Relaxed surfaces of DyNi3As2 (C2/m)

Miller indices refer to the conventional cell with roughly a = 15.5 Å, b = 3.9 Å, c = 9.4 Å, beta = 106.5°. A slab's termination, or an adsorbate's site, needn't be the most stable one. Unless it was free, the lattice is the bulk crystal's, which may come from another functional.

A (11-3) slab with OH added as an adsorbate (As24Dy12HNi36O), relaxed in r2SCAN with the first 36 atoms held:
74
Lattice="7.9287 0 0 2.6149 13.7938 0 0 0 23.8627" pbc="T T F"
As 2.212 9.694 6.304
As 1.68 4.268 6.52
As 5.558 5.406 6.509
Ni 2.139 2.025 6.92
Dy 3.021 6.808 7.005
Ni 6.092 0.05 7.135
Dy 7.034 2.932 7.074
As 0.552 0.335 7.23
Ni 7.816 5.796 7.169
Ni 8.425 8.439 7.242
Ni 8.392 11.039 7.182
Ni 2.835 11.765 7.214
Ni 5.975 7.538 7.336
Ni 4.24 9.686 7.339
Dy 5.665 12.578 7.339
As 4.368 1.543 7.406
Ni 3.858 3.929 7.537
As 6.524 9.84 7.489
Ni 1.404 4.572 8.887
As 9.129 12.429 8.852
As 8.731 6.936 8.992
As 4.542 8.108 9.127
Ni 7.232 0.882 9.346
Ni 4.743 0.149 9.353
Ni 5.18 2.76 9.373
Dy 6.083 5.649 9.441
Dy 2.07 9.65 9.351
Ni 6.987 8.632 9.473
Dy 2.146 1.658 9.562
Ni 4.996 10.431 9.631
Ni 7.369 11.188 9.597
Ni 3.412 12.57 9.572
As 7.639 3.196 9.866
As 3.478 4.374 9.915
Ni 2.9 6.693 10.067
As 5.625 12.723 10.192
As 5.623 1.411 11.219
Ni 8.357 7.431 11.295
As 7.776 9.744 11.442
As 3.604 10.921 11.493
Ni 6.249 3.704 11.712
Ni 7.847 1.555 11.765
Ni 3.881 2.937 11.772
Dy 9.093 12.475 11.8
Ni 4.259 5.5 11.875
Dy 5.164 8.472 11.922
Ni 3.892 0.172 12.014
Dy 1.248 4.474 12.005
Ni 6.067 11.342 11.973
Ni 4.003 13.233 11.989
As 6.709 6.023 12.222
As 2.515 7.187 12.369
As 2.124 1.684 12.508
Ni 1.912 9.557 12.484
As 4.728 4.264 13.814
Ni 7.388 10.165 13.819
As 6.868 12.532 13.927
Ni 7.007 4.459 14.006
Ni 5.27 6.573 14.014
Ni 0.474 2.359 14.113
Ni 2.828 5.677 14.114
As 2.755 13.777 14.073
Ni 2.515 0.22 14.194
Ni 2.83 3.11 14.155
Ni 3.432 8.31 14.193
Dy 4.201 11.174 14.286
Dy 8.22 7.296 14.367
Ni 9.11 12.055 14.419
Dy 5.52 1.495 14.456
As 5.687 8.7 14.857
As 9.567 9.824 14.856
As 1.1 4.427 15.047
O 5.35 1.522 16.437
H 5.225 1.557 17.382
